Relaxed structures from a DFT study of an adlayer of OH on Si-terminated IrSi(011) (axes b < a < c)

They can include metastable forms and reference structures, such as a clean host or a free molecule. Learned potentials proposed many of the starting structures, and made any amorphous part.

A slab (H24Ir48O24Si48), relaxed in rev-vdW-DF2 with the first 48 atoms held:
144
Lattice="13.176 0 0 -5.5698 11.9409 0 0 0 25" pbc="T T F"
Si 6.923 2.416 6
Si -0.296 2.818 6
Si 2.237 5.401 6
Si 8.194 5.803 6
Si -2.449 8.386 6
Si 3.507 8.788 6
Si 6.04 11.371 6
Si -1.179 11.774 6
Ir 0.398 0.6 6.788
Ir 4.62 2.107 6.788
Ir 8.888 3.585 6.788
Ir -0.066 5.092 6.788
Ir 4.201 6.571 6.788
Ir 8.423 8.078 6.788
Ir -0.485 9.556 6.788
Ir 3.737 11.063 6.788
Ir 6.696 0.194 7.05
Ir 10.963 1.672 7.05
Ir 2.009 3.179 7.05
Ir 6.277 4.657 7.05
Ir -2.677 6.164 7.05
Ir 1.59 7.643 7.05
Ir 5.812 9.15 7.05
Ir -3.096 10.628 7.05
Si 2.703 0.961 7.837
Si 8.66 1.364 7.837
Si 11.193 3.947 7.837
Si 3.973 4.349 7.837
Si 6.506 6.932 7.837
Si -0.713 7.334 7.837
Si 1.82 9.917 7.837
Si 7.777 10.319 7.837
Si 12.434 0.724 8.916
Si 5.215 1.126 8.916
Si 7.747 3.709 8.916
Si 0.528 4.111 8.916
Si 3.061 6.694 8.916
Si 9.018 7.096 8.916
Si -1.625 9.68 8.916
Si 4.331 10.082 8.916
Ir 10.131 0.415 9.704
Ir 1.222 1.894 9.704
Ir 5.444 3.401 9.704
Ir 9.712 4.879 9.704
Ir 0.758 6.386 9.704
Ir 5.025 7.864 9.704
Ir -3.929 9.371 9.704
Ir 0.339 10.849 9.704
Ir 7.46 1.487 9.92
Ir 11.777 2.905 9.89
Ir 2.767 4.463 9.903
Ir 7.106 5.924 9.918
Ir -1.915 7.431 9.881
Ir 2.41 8.895 9.902
Ir 6.568 10.431 9.905
Ir -2.268 11.875 9.908
Si 3.538 2.28 10.628
Si 9.55 2.594 10.643
Si 4.85 5.6 10.572
Si 0.145 8.571 10.596
Si 2.635 11.253 10.641
Si -4.512 11.553 10.601
Si -1.139 5.255 10.659
Si 7.336 8.257 10.666
Si -0.167 1.781 11.743
Si 8.312 4.768 11.749
Si 3.632 7.769 11.758
Si -1.049 10.688 11.758
Ir 1.83 2.92 12.299
Ir 5.949 4.256 12.3
Ir 1.311 7.277 12.321
Ir -3.393 10.18 12.344
Ir 10.717 1.321 12.424
Ir 8.092 2.502 12.441
Ir 3.438 5.465 12.387
Ir -1.256 8.376 12.437
Ir 5.635 8.905 12.368
Ir 7.246 11.409 12.396
Ir 0.928 11.86 12.37
Ir 3.853 1.039 12.588
Ir -0.78 4.059 12.554
Ir 10.231 5.845 12.565
Ir 2.981 10.022 12.589
Ir 7.668 7.035 12.66
Si 1.248 5.04 13.204
Si 5.926 1.997 13.294
Si 5.037 10.985 13.301
Si 3.937 3.34 13.379
Si -3.389 7.952 13.436
Si 8.661 0.438 13.453
Si -0.804 6.296 13.517
Si 7.766 9.339 13.457
O 0.484 0.233 14.26
O 4.212 6.302 14.343
O -0.394 9.166 14.335
O -2.852 10.988 14.347
Si 2.133 0.752 14.423
O 11.506 1.561 14.415
O 1.425 2.397 14.389
O 8.524 3.563 14.445
O 6.266 4.984 14.387
Si 5.932 6.774 14.415
O 1.725 7.908 14.428
Si 1.303 9.668 14.409
H -0.23 0.951 14.458
H 3.636 7.085 14.507
O 0.584 11.298 14.464
H 7.645 4.028 14.576
Si 9.732 4.784 14.582
O 5.246 8.409 14.58
H -0.979 9.91 14.597
H 11.315 2.459 14.776
H 1.701 3.182 14.926
H 5.555 4.536 14.92
O 1.511 4.958 14.919
H 1.015 7.432 14.943
O 6.096 2.079 14.99
O 5.201 11.059 14.978
H 1.104 11.905 15.037
O 8.462 0.624 15.117
O 3.964 3.565 15.062
O -3.222 8.199 15.111
H 5.755 9.1 15.07
O 7.695 9.497 15.127
H -3.255 10.455 15.068
H 11.121 0.039 15.162
H 2.435 5.161 15.175
O -0.615 6.544 15.171
H 7.012 1.946 15.32
O 10.991 4.016 15.397
H 4.471 2.837 15.494
H 8.447 8.963 15.495
H -0.283 5.731 15.601
H -3.254 7.338 15.604
H 3.29 11.828 15.627
O 9.165 5.707 15.86
H 8.221 6.014 15.891
O 2.622 0.81 16.023
O 6.591 6.744 15.988
O 1.909 9.904 15.964
H 10.755 3.897 16.336
H 2.465 9.172 16.275
H 6.615 7.614 16.42
H 2.351 1.598 16.517

A slab (H24Ir48O24Si48), relaxed in rev-vdW-DF2 with the first 48 atoms held:
144
Lattice="13.176 0 0 -5.5698 11.9409 0 0 0 25" pbc="T T F"
Si 6.923 2.416 6
Si -0.296 2.818 6
Si 2.237 5.401 6
Si 8.194 5.803 6
Si -2.449 8.386 6
Si 3.507 8.788 6
Si 6.04 11.371 6
Si -1.179 11.774 6
Ir 0.398 0.6 6.788
Ir 4.62 2.107 6.788
Ir 8.888 3.585 6.788
Ir -0.066 5.092 6.788
Ir 4.201 6.571 6.788
Ir 8.423 8.078 6.788
Ir -0.485 9.556 6.788
Ir 3.737 11.063 6.788
Ir 6.696 0.194 7.05
Ir 10.963 1.672 7.05
Ir 2.009 3.179 7.05
Ir 6.277 4.657 7.05
Ir -2.677 6.164 7.05
Ir 1.59 7.643 7.05
Ir 5.812 9.15 7.05
Ir -3.096 10.628 7.05
Si 2.703 0.961 7.837
Si 8.66 1.364 7.837
Si 11.193 3.947 7.837
Si 3.973 4.349 7.837
Si 6.506 6.932 7.837
Si -0.713 7.334 7.837
Si 1.82 9.917 7.837
Si 7.777 10.319 7.837
Si 12.434 0.724 8.916
Si 5.215 1.126 8.916
Si 7.747 3.709 8.916
Si 0.528 4.111 8.916
Si 3.061 6.694 8.916
Si 9.018 7.096 8.916
Si -1.625 9.68 8.916
Si 4.331 10.082 8.916
Ir 10.131 0.415 9.704
Ir 1.222 1.894 9.704
Ir 5.444 3.401 9.704
Ir 9.712 4.879 9.704
Ir 0.758 6.386 9.704
Ir 5.025 7.864 9.704
Ir -3.929 9.371 9.704
Ir 0.339 10.849 9.704
Ir 7.456 1.481 9.915
Ir 11.775 2.9 9.885
Ir 2.765 4.464 9.908
Ir 7.1 5.917 9.921
Ir -1.918 7.435 9.879
Ir 2.411 8.899 9.912
Ir 6.573 10.429 9.906
Ir -2.264 11.879 9.908
Si 3.541 2.283 10.634
Si 9.551 2.593 10.642
Si -1.142 5.259 10.635
Si 4.847 5.598 10.585
Si 0.15 8.57 10.597
Si 2.64 11.251 10.646
Si -4.508 11.551 10.597
Si 7.345 8.249 10.657
Si -0.169 1.776 11.74
Si 8.292 4.731 11.744
Si 3.617 7.746 11.76
Si -1.056 10.701 11.761
Ir 1.82 2.944 12.284
Ir 5.939 4.228 12.317
Ir 1.301 7.28 12.344
Ir 5.617 8.892 12.325
Ir 10.717 1.304 12.416
Ir 8.085 2.457 12.427
Ir 3.431 5.452 12.399
Ir -1.267 8.392 12.427
Ir -3.398 10.19 12.351
Ir 7.25 11.4 12.401
Ir 0.918 11.881 12.366
Ir -0.789 4.068 12.53
Ir 10.215 5.817 12.51
Ir 3.804 1.028 12.603
Ir 7.663 7.031 12.646
Ir 2.978 10.029 12.606
Si 5.897 2.01 13.305
Si 1.234 5.044 13.255
Si 5.068 10.975 13.294
Si 3.907 3.323 13.418
Si -3.393 7.921 13.411
Si 7.759 9.296 13.436
Si 8.662 0.397 13.454
Si -0.816 6.306 13.471
O 0.425 0.175 14.347
Si 2.107 0.678 14.441
O 11.494 1.708 14.447
O 1.498 2.395 14.4
O 8.649 3.439 14.403
O 6.308 4.999 14.369
O 4.244 6.146 14.431
Si 5.925 6.737 14.428
O 5.131 8.319 14.403
O -0.414 9.206 14.371
Si 1.29 9.717 14.43
O -2.943 10.903 14.405
O 0.558 11.347 14.446
H -0.316 0.858 14.522
O 1.727 7.961 14.461
H 0.562 2.552 14.646
H 7.204 4.684 14.628
Si 9.816 4.719 14.566
H 3.617 6.875 14.642
H -0.993 9.975 14.578
O 1.441 5.066 14.934
H 6.384 0.155 15.04
H 10.896 1.205 15.041
O 6.137 1.989 14.982
H 11.323 3.142 15.048
H 1.082 7.438 15.003
H 5.354 9.088 14.983
H -3.445 10.347 15.05
O 5.299 10.893 14.991
O 8.679 0.662 15.11
H 8.614 2.75 15.107
O 3.889 3.545 15.103
O -0.753 6.573 15.14
O -3.163 8.068 15.101
O 7.692 9.515 15.103
H 2.088 4.391 15.232
H 6.252 10.826 15.241
H 4.218 4.462 15.268
H -2.235 7.823 15.339
O 11.068 4.058 15.411
H 5.385 2.401 15.461
H -0.762 5.717 15.622
H 7.545 8.676 15.603
O 9.006 5.636 15.707
H 9.306 6.581 15.676
H 3.047 11.798 15.669
O 2.626 0.808 16.02
O 6.575 7.022 15.951
O 1.935 10.015 15.964
H 7.259 6.36 16.195
H 2.678 1.728 16.328
H 2.462 9.279 16.316

A slab (H24Ir48O24Si48), relaxed in rev-vdW-DF2 with the first 48 atoms held:
144
Lattice="13.176 0 0 -5.5698 11.9409 0 0 0 25" pbc="T T F"
Si 6.923 2.416 6
Si -0.296 2.818 6
Si 2.237 5.401 6
Si 8.194 5.803 6
Si -2.449 8.386 6
Si 3.507 8.788 6
Si 6.04 11.371 6
Si -1.179 11.774 6
Ir 0.398 0.6 6.788
Ir 4.62 2.107 6.788
Ir 8.888 3.585 6.788
Ir -0.066 5.092 6.788
Ir 4.201 6.571 6.788
Ir 8.423 8.078 6.788
Ir -0.485 9.556 6.788
Ir 3.737 11.063 6.788
Ir 6.696 0.194 7.05
Ir 10.963 1.672 7.05
Ir 2.009 3.179 7.05
Ir 6.277 4.657 7.05
Ir -2.677 6.164 7.05
Ir 1.59 7.643 7.05
Ir 5.812 9.15 7.05
Ir -3.096 10.628 7.05
Si 2.703 0.961 7.837
Si 8.66 1.364 7.837
Si 11.193 3.947 7.837
Si 3.973 4.349 7.837
Si 6.506 6.932 7.837
Si -0.713 7.334 7.837
Si 1.82 9.917 7.837
Si 7.777 10.319 7.837
Si 12.434 0.724 8.916
Si 5.215 1.126 8.916
Si 7.747 3.709 8.916
Si 0.528 4.111 8.916
Si 3.061 6.694 8.916
Si 9.018 7.096 8.916
Si -1.625 9.68 8.916
Si 4.331 10.082 8.916
Ir 10.131 0.415 9.704
Ir 1.222 1.894 9.704
Ir 5.444 3.401 9.704
Ir 9.712 4.879 9.704
Ir 0.758 6.386 9.704
Ir 5.025 7.864 9.704
Ir -3.929 9.371 9.704
Ir 0.339 10.849 9.704
Ir 7.458 1.479 9.92
Ir 11.78 2.91 9.892
Ir 2.762 4.458 9.896
Ir 7.1 5.92 9.921
Ir -1.917 7.423 9.883
Ir 2.41 8.903 9.915
Ir 6.572 10.431 9.906
Ir -2.262 11.878 9.911
Si 3.546 2.283 10.622
Si 9.539 2.607 10.637
Si 4.842 5.599 10.584
Si 0.142 8.571 10.6
Si -4.504 11.547 10.601
Si -1.122 5.259 10.699
Si 7.327 8.254 10.668
Si 2.648 11.249 10.654
Si -0.155 1.74 11.699
Si 8.294 4.746 11.749
Si 3.604 7.763 11.758
Si -1.054 10.672 11.772
Ir 1.819 2.924 12.268
Ir 5.93 4.244 12.314
Ir 1.281 7.244 12.316
Ir 0.929 11.861 12.35
Ir 10.711 1.323 12.37
Ir 8.069 2.482 12.437
Ir 3.406 5.449 12.38
Ir -1.278 8.352 12.432
Ir 5.601 8.913 12.36
Ir -3.403 10.179 12.355
Ir 7.239 11.396 12.4
Ir 3.811 1.008 12.588
Ir -0.841 3.997 12.577
Ir 10.193 5.828 12.587
Ir 2.995 10.052 12.628
Ir 7.633 7.018 12.657
Si 1.2 5.015 13.228
Si 5.896 1.982 13.299
Si 5.062 11.03 13.311
Si 3.907 3.326 13.377
Si -3.412 7.94 13.435
Si 7.736 9.303 13.443
Si 8.671 0.46 13.502
Si -0.844 6.271 13.535
O 11.831 2.064 14.138
O 4.174 6.254 14.309
O 0.425 0.179 14.36
Si 2.111 0.705 14.42
O 1.482 2.402 14.369
O 8.497 3.532 14.434
O 6.237 4.972 14.397
Si 5.867 6.754 14.389
O 1.76 7.913 14.373
O -0.399 9.102 14.351
Si 1.286 9.643 14.436
O -2.897 10.939 14.417
H -0.257 0.927 14.464
H 0.506 2.52 14.49
H 3.558 6.99 14.538
O 5.154 8.383 14.47
O 0.656 11.343 14.455
H 7.6 3.925 14.626
Si 9.651 4.793 14.615
H -1.083 9.679 14.745
H -0.276 11.522 14.699
H 11.301 2.589 14.791
H 5.515 4.532 14.924
O 1.447 5.042 14.913
O 6.064 2.066 14.991
H 1.173 7.391 14.976
H 5.476 9.132 15.024
O 5.281 11.008 15.023
O 3.935 3.573 15.058
O -3.254 8.194 15.116
O 7.648 9.474 15.121
H -3.36 10.408 15.102
O 8.603 0.628 15.17
H 2.239 4.546 15.214
O -0.692 6.495 15.183
H 6.861 1.608 15.339
H 6.214 11.163 15.286
H 4.396 2.825 15.504
O 10.857 4.04 15.522
H 8.401 8.947 15.497
H 9.366 0.161 15.581
H -0.237 5.729 15.594
H -3.32 7.335 15.61
O 9.034 5.732 15.855
H 8.091 6.047 15.865
O 2.607 0.843 16.017
O 6.491 6.782 15.971
O 1.814 9.737 16.015
H 1.838 10.655 16.334
H 2.414 1.715 16.396
H 6.52 7.671 16.363
H 10.588 4.02 16.458

A slab (H24Ir48O24Si48), relaxed in rev-vdW-DF2 with the first 48 atoms held:
144
Lattice="13.176 0 0 -5.5698 11.9409 0 0 0 25" pbc="T T F"
Si 6.923 2.416 6
Si -0.296 2.818 6
Si 2.237 5.401 6
Si 8.194 5.803 6
Si -2.449 8.386 6
Si 3.507 8.788 6
Si 6.04 11.371 6
Si -1.179 11.774 6
Ir 0.398 0.6 6.788
Ir 4.62 2.107 6.788
Ir 8.888 3.585 6.788
Ir -0.066 5.092 6.788
Ir 4.201 6.571 6.788
Ir 8.423 8.078 6.788
Ir -0.485 9.556 6.788
Ir 3.737 11.063 6.788
Ir 6.696 0.194 7.05
Ir 10.963 1.672 7.05
Ir 2.009 3.179 7.05
Ir 6.277 4.657 7.05
Ir -2.677 6.164 7.05
Ir 1.59 7.643 7.05
Ir 5.812 9.15 7.05
Ir -3.096 10.628 7.05
Si 2.703 0.961 7.837
Si 8.66 1.364 7.837
Si 11.193 3.947 7.837
Si 3.973 4.349 7.837
Si 6.506 6.932 7.837
Si -0.713 7.334 7.837
Si 1.82 9.917 7.837
Si 7.777 10.319 7.837
Si 12.434 0.724 8.916
Si 5.215 1.126 8.916
Si 7.747 3.709 8.916
Si 0.528 4.111 8.916
Si 3.061 6.694 8.916
Si 9.018 7.096 8.916
Si -1.625 9.68 8.916
Si 4.331 10.082 8.916
Ir 10.131 0.415 9.704
Ir 1.222 1.894 9.704
Ir 5.444 3.401 9.704
Ir 9.712 4.879 9.704
Ir 0.758 6.386 9.704
Ir 5.025 7.864 9.704
Ir -3.929 9.371 9.704
Ir 0.339 10.849 9.704
Ir 7.453 1.479 9.91
Ir 11.781 2.906 9.884
Ir 2.765 4.458 9.9
Ir 7.098 5.921 9.925
Ir -1.917 7.426 9.884
Ir 2.409 8.905 9.92
Ir 6.573 10.427 9.909
Ir -2.261 11.877 9.91
Si 3.55 2.277 10.634
Si 9.54 2.614 10.629
Si 4.843 5.599 10.584
Si 0.139 8.575 10.6
Si -4.5 11.54 10.602
Si -1.133 5.259 10.682
Si 7.343 8.249 10.677
Si 2.631 11.254 10.656
Si -0.15 1.727 11.69
Si 8.279 4.735 11.744
Si 3.606 7.759 11.761
Si -1.049 10.686 11.777
Ir 10.717 1.317 12.345
Ir 1.815 2.915 12.27
Ir 5.918 4.227 12.317
Ir 1.279 7.249 12.316
Ir 5.604 8.908 12.349
Ir 8.054 2.461 12.408
Ir 3.414 5.452 12.385
Ir -1.275 8.365 12.44
Ir -3.401 10.186 12.363
Ir 7.242 11.388 12.405
Ir 0.926 11.867 12.404
Ir 3.81 1.019 12.607
Ir -0.853 3.983 12.552
Ir 10.178 5.802 12.581
Ir 3.003 10.055 12.62
Ir 7.649 7.042 12.675
Si 1.191 5.015 13.166
Si 5.888 2.002 13.336
Si 5.074 11.018 13.318
Si 3.896 3.324 13.409
Si -3.395 7.931 13.431
Si 8.696 0.454 13.458
Si -0.842 6.261 13.48
Si 7.746 9.299 13.464
O 11.851 2.084 14.121
O 0.411 0.163 14.372
Si 2.098 0.687 14.434
O 1.445 2.394 14.357
H 0.456 2.471 14.436
O 8.591 3.433 14.427
O 6.24 5.019 14.36
O 4.187 6.186 14.404
Si 5.87 6.762 14.435
O 1.751 7.953 14.394
O 5.098 8.36 14.433
O -0.394 9.203 14.369
Si 1.313 9.72 14.448
O -2.952 10.912 14.42
H -0.276 0.899 14.49
O 0.608 11.345 14.513
Si 9.678 4.747 14.61
H 3.555 6.917 14.595
H -0.968 9.972 14.588
H 7.109 4.681 14.67
H 11.338 2.601 14.795
O 1.41 5.051 14.881
O 6.128 2.037 15
H 1.111 7.472 14.966
H 5.386 9.101 15.018
O 5.258 10.979 15.026
H 6.592 0.079 15.102
O 8.651 0.734 15.116
H 8.608 2.691 15.085
O 3.831 3.556 15.092
O -3.187 8.075 15.132
O 7.669 9.519 15.128
H -3.466 10.366 15.064
H 1.98 4.315 15.195
O -0.72 6.405 15.171
H 4.145 4.477 15.262
H 6.197 11.025 15.312
H -2.253 7.926 15.394
H 5.36 2.406 15.485
H 0.047 5.835 15.46
H 9.284 0.159 15.599
O 10.805 3.981 15.594
H 7.524 8.683 15.63
O 8.852 5.694 15.717
H 9.194 6.627 15.682
H -1.679 4.6 15.893
O 2.618 0.855 16.006
O 6.481 7.023 15.976
O 1.884 9.893 16.014
H 7.172 6.365 16.215
H 2.674 1.783 16.288
H 2.461 9.173 16.313

A slab (H25Ir48O25Si48), relaxed in rev-vdW-DF2 with the first 48 atoms held:
146
Lattice="13.176 0 0 -5.5698 11.9409 0 0 0 25" pbc="T T F"
Si 6.923 2.416 6
Si -0.296 2.818 6
Si 2.237 5.401 6
Si 8.194 5.803 6
Si -2.449 8.386 6
Si 3.507 8.788 6
Si 6.04 11.371 6
Si -1.179 11.774 6
Ir 0.398 0.6 6.788
Ir 4.62 2.107 6.788
Ir 8.888 3.585 6.788
Ir -0.066 5.092 6.788
Ir 4.201 6.571 6.788
Ir 8.423 8.078 6.788
Ir -0.485 9.556 6.788
Ir 3.737 11.063 6.788
Ir 6.696 0.194 7.05
Ir 10.963 1.672 7.05
Ir 2.009 3.179 7.05
Ir 6.277 4.657 7.05
Ir -2.677 6.164 7.05
Ir 1.59 7.643 7.05
Ir 5.812 9.15 7.05
Ir -3.096 10.628 7.05
Si 2.703 0.961 7.837
Si 8.66 1.364 7.837
Si 11.193 3.947 7.837
Si 3.973 4.349 7.837
Si 6.506 6.932 7.837
Si -0.713 7.334 7.837
Si 1.82 9.917 7.837
Si 7.777 10.319 7.837
Si 12.434 0.724 8.916
Si 5.215 1.126 8.916
Si 7.747 3.709 8.916
Si 0.528 4.111 8.916
Si 3.061 6.694 8.916
Si 9.018 7.096 8.916
Si -1.625 9.68 8.916
Si 4.331 10.082 8.916
Ir 10.131 0.415 9.704
Ir 1.222 1.894 9.704
Ir 5.444 3.401 9.704
Ir 9.712 4.879 9.704
Ir 0.758 6.386 9.704
Ir 5.025 7.864 9.704
Ir -3.929 9.371 9.704
Ir 0.339 10.849 9.704
Ir 7.451 1.458 9.881
Ir 11.767 2.902 9.89
Ir 2.759 4.454 9.89
Ir 7.105 5.923 9.915
Ir -1.921 7.427 9.875
Ir 2.385 8.862 9.875
Ir 6.572 10.429 9.899
Ir -2.252 11.91 9.994
Si 9.524 2.586 10.618
Si 4.845 5.595 10.568
Si 0.142 8.562 10.639
Si 2.662 11.23 10.625
Si -4.53 11.562 10.63
Si 3.573 2.298 10.673
Si -1.141 5.257 10.65
Si 7.336 8.252 10.658
Si 8.293 4.726 11.745
Si 3.582 7.784 11.739
Si -0.227 1.785 11.757
Si -1.121 10.66 11.792
Ir 1.802 2.896 12.3
Ir 5.931 4.257 12.299
Ir 5.594 8.892 12.312
Ir 10.64 1.327 12.426
Ir 8.052 2.446 12.411
Ir 3.381 5.486 12.352
Ir 1.273 7.276 12.411
Ir -1.361 8.364 12.425
Ir -3.479 10.213 12.397
Ir 7.179 11.426 12.41
Ir 2.956 10.037 12.519
Ir 0.83 11.759 12.466
Ir 3.774 0.987 12.618
Ir -0.824 4.066 12.553
Ir 10.188 5.81 12.569
Ir 7.597 6.996 12.64
Si 1.203 4.994 13.242
Si 4.952 11.001 13.209
Si 5.904 1.948 13.283
Si 3.912 3.399 13.321
Si -3.477 7.907 13.428
Si 7.674 9.286 13.425
Si 8.51 0.382 13.518
Si -0.822 6.325 13.531
O 6.245 5.01 14.349
O 4.118 6.261 14.282
O -0.707 9.303 14.323
O 0.084 0.199 14.38
O 1.266 2.266 14.376
O 8.614 3.391 14.386
Si 5.793 6.747 14.391
O 1.943 7.655 14.433
O 5.133 8.396 14.444
H 12.5 0.943 14.5
O 11.239 1.575 14.469
H 3.39 6.951 14.489
Si 0.417 10.6 14.473
O -3.351 10.937 14.55
Si 9.652 4.745 14.569
O 3.355 1.062 14.805
H 11.191 2.512 14.773
Si 1.66 0.641 14.909
O 6.154 2.193 14.945
H 1.442 3.058 14.944
H 7.763 3.41 14.883
H 5.608 4.499 14.917
O 1.43 4.848 14.939
O 5.109 10.939 14.891
O 3.92 3.633 14.991
H 1.268 7.222 15.002
H 1.913 9.045 15.033
H 5.507 9.138 14.981
H -1.411 9.199 15.001
H -4.027 10.361 14.988
O -3.273 8.114 15.117
O 7.644 9.431 15.117
H 3.992 0.405 15.239
O 8.385 0.529 15.185
H 2.38 4.847 15.197
O -0.692 6.571 15.183
H 5.274 11.854 15.229
H 6.749 1.496 15.314
H 3.939 2.754 15.434
O 10.969 4.106 15.43
O 1.671 9.99 15.364
H 8.28 8.76 15.474
H -3.33 7.243 15.585
H 2.749 11.562 15.57
H -0.602 5.722 15.656
O -0.343 11.513 15.686
O 8.989 5.613 15.836
H 8.05 5.924 15.823
O 6.408 6.765 15.975
H 10.707 3.92 16.352
H 6.35 7.622 16.427
O 1.507 0.687 16.562
H -0.173 11.192 16.587
H 0.649 0.379 16.893

A slab (H25Ir48O25Si48), relaxed in rev-vdW-DF2 with the first 48 atoms held:
146
Lattice="13.176 0 0 -5.5698 11.9409 0 0 0 25" pbc="T T F"
Si 6.923 2.416 6
Si -0.296 2.818 6
Si 2.237 5.401 6
Si 8.194 5.803 6
Si -2.449 8.386 6
Si 3.507 8.788 6
Si 6.04 11.371 6
Si -1.179 11.774 6
Ir 0.398 0.6 6.788
Ir 4.62 2.107 6.788
Ir 8.888 3.585 6.788
Ir -0.066 5.092 6.788
Ir 4.201 6.571 6.788
Ir 8.423 8.078 6.788
Ir -0.485 9.556 6.788
Ir 3.737 11.063 6.788
Ir 6.696 0.194 7.05
Ir 10.963 1.672 7.05
Ir 2.009 3.179 7.05
Ir 6.277 4.657 7.05
Ir -2.677 6.164 7.05
Ir 1.59 7.643 7.05
Ir 5.812 9.15 7.05
Ir -3.096 10.628 7.05
Si 2.703 0.961 7.837
Si 8.66 1.364 7.837
Si 11.193 3.947 7.837
Si 3.973 4.349 7.837
Si 6.506 6.932 7.837
Si -0.713 7.334 7.837
Si 1.82 9.917 7.837
Si 7.777 10.319 7.837
Si 12.434 0.724 8.916
Si 5.215 1.126 8.916
Si 7.747 3.709 8.916
Si 0.528 4.111 8.916
Si 3.061 6.694 8.916
Si 9.018 7.096 8.916
Si -1.625 9.68 8.916
Si 4.331 10.082 8.916
Ir 10.131 0.415 9.704
Ir 1.222 1.894 9.704
Ir 5.444 3.401 9.704
Ir 9.712 4.879 9.704
Ir 0.758 6.386 9.704
Ir 5.025 7.864 9.704
Ir -3.929 9.371 9.704
Ir 0.339 10.849 9.704
Ir 7.45 1.46 9.88
Ir 11.766 2.898 9.888
Ir 2.759 4.457 9.893
Ir 7.104 5.92 9.924
Ir -1.921 7.427 9.874
Ir 2.385 8.861 9.871
Ir 6.575 10.432 9.903
Ir -2.252 11.905 9.988
Si 9.516 2.596 10.619
Si -1.143 5.257 10.646
Si 4.846 5.595 10.569
Si 0.144 8.562 10.631
Si 2.655 11.23 10.619
Si -4.529 11.555 10.639
Si 3.569 2.303 10.671
Si 7.342 8.256 10.655
Si 3.592 7.776 11.729
Si -0.226 1.782 11.768
Si 8.291 4.724 11.753
Si -1.116 10.644 11.787
Ir 1.802 2.894 12.31
Ir 5.915 4.222 12.292
Ir 5.596 8.899 12.299
Ir 10.635 1.312 12.389
Ir 8.047 2.441 12.417
Ir 3.391 5.482 12.356
Ir 1.285 7.277 12.394
Ir -1.339 8.351 12.426
Ir -3.468 10.191 12.404
Ir 7.198 11.434 12.432
Ir -0.814 4.069 12.544
Ir 2.955 10.034 12.51
Ir 0.818 11.752 12.488
Ir 3.759 0.956 12.587
Ir 10.187 5.822 12.571
Ir 7.631 7.038 12.641
Si 1.215 4.996 13.235
Si 4.955 11.005 13.192
Si 5.883 1.95 13.27
Si 3.894 3.396 13.347
Si 7.685 9.277 13.444
Si 8.503 0.369 13.487
Si -0.814 6.31 13.528
Si -3.445 7.912 13.466
O 6.348 5.052 14.261
O 4.147 6.236 14.297
O -0.635 9.262 14.341
O 1.248 2.196 14.427
O 8.698 3.357 14.401
Si 5.81 6.744 14.372
O 2.036 7.755 14.37
O 5.12 8.385 14.4
O 0.074 0.094 14.456
O 11.264 1.644 14.525
H 3.442 6.952 14.48
Si 0.425 10.609 14.501
O -3.266 10.818 14.532
H 12.194 1.187 14.564
Si 9.664 4.754 14.594
O 3.323 0.978 14.68
Si 1.642 0.516 14.893
O 5.99 2.209 14.95
H 11.308 2.59 14.858
O 1.423 4.957 14.947
O 5.076 10.941 14.888
H 1.759 2.833 14.97
O 3.779 3.591 15.009
H 6.053 4.427 14.959
H 1.364 7.409 14.987
H -1.331 9.096 15.019
H 5.53 9.092 14.953
H 3.979 0.368 15.149
H 8.776 2.662 15.091
O -3.155 8.174 15.107
H 2.044 9.206 15.073
O 7.519 9.495 15.105
H -3.673 10.101 15.073
O 8.428 0.641 15.157
H 2.358 4.863 15.241
O -0.698 6.402 15.213
H 7.382 10.487 15.195
H 5.184 11.838 15.268
H 6.598 1.57 15.377
O 10.939 4.057 15.448
O 1.691 10.08 15.441
H 4.271 2.889 15.488
H 0.119 5.907 15.49
H -3.418 7.387 15.649
H 2.76 11.716 15.622
H -1.565 4.736 15.675
O -0.365 11.523 15.693
O 9.003 5.686 15.801
H 8.055 5.978 15.777
O 6.48 6.824 15.922
H 6.706 7.733 16.195
O 1.642 0.537 16.558
H -0.305 11.153 16.59
H 0.769 0.509 16.976
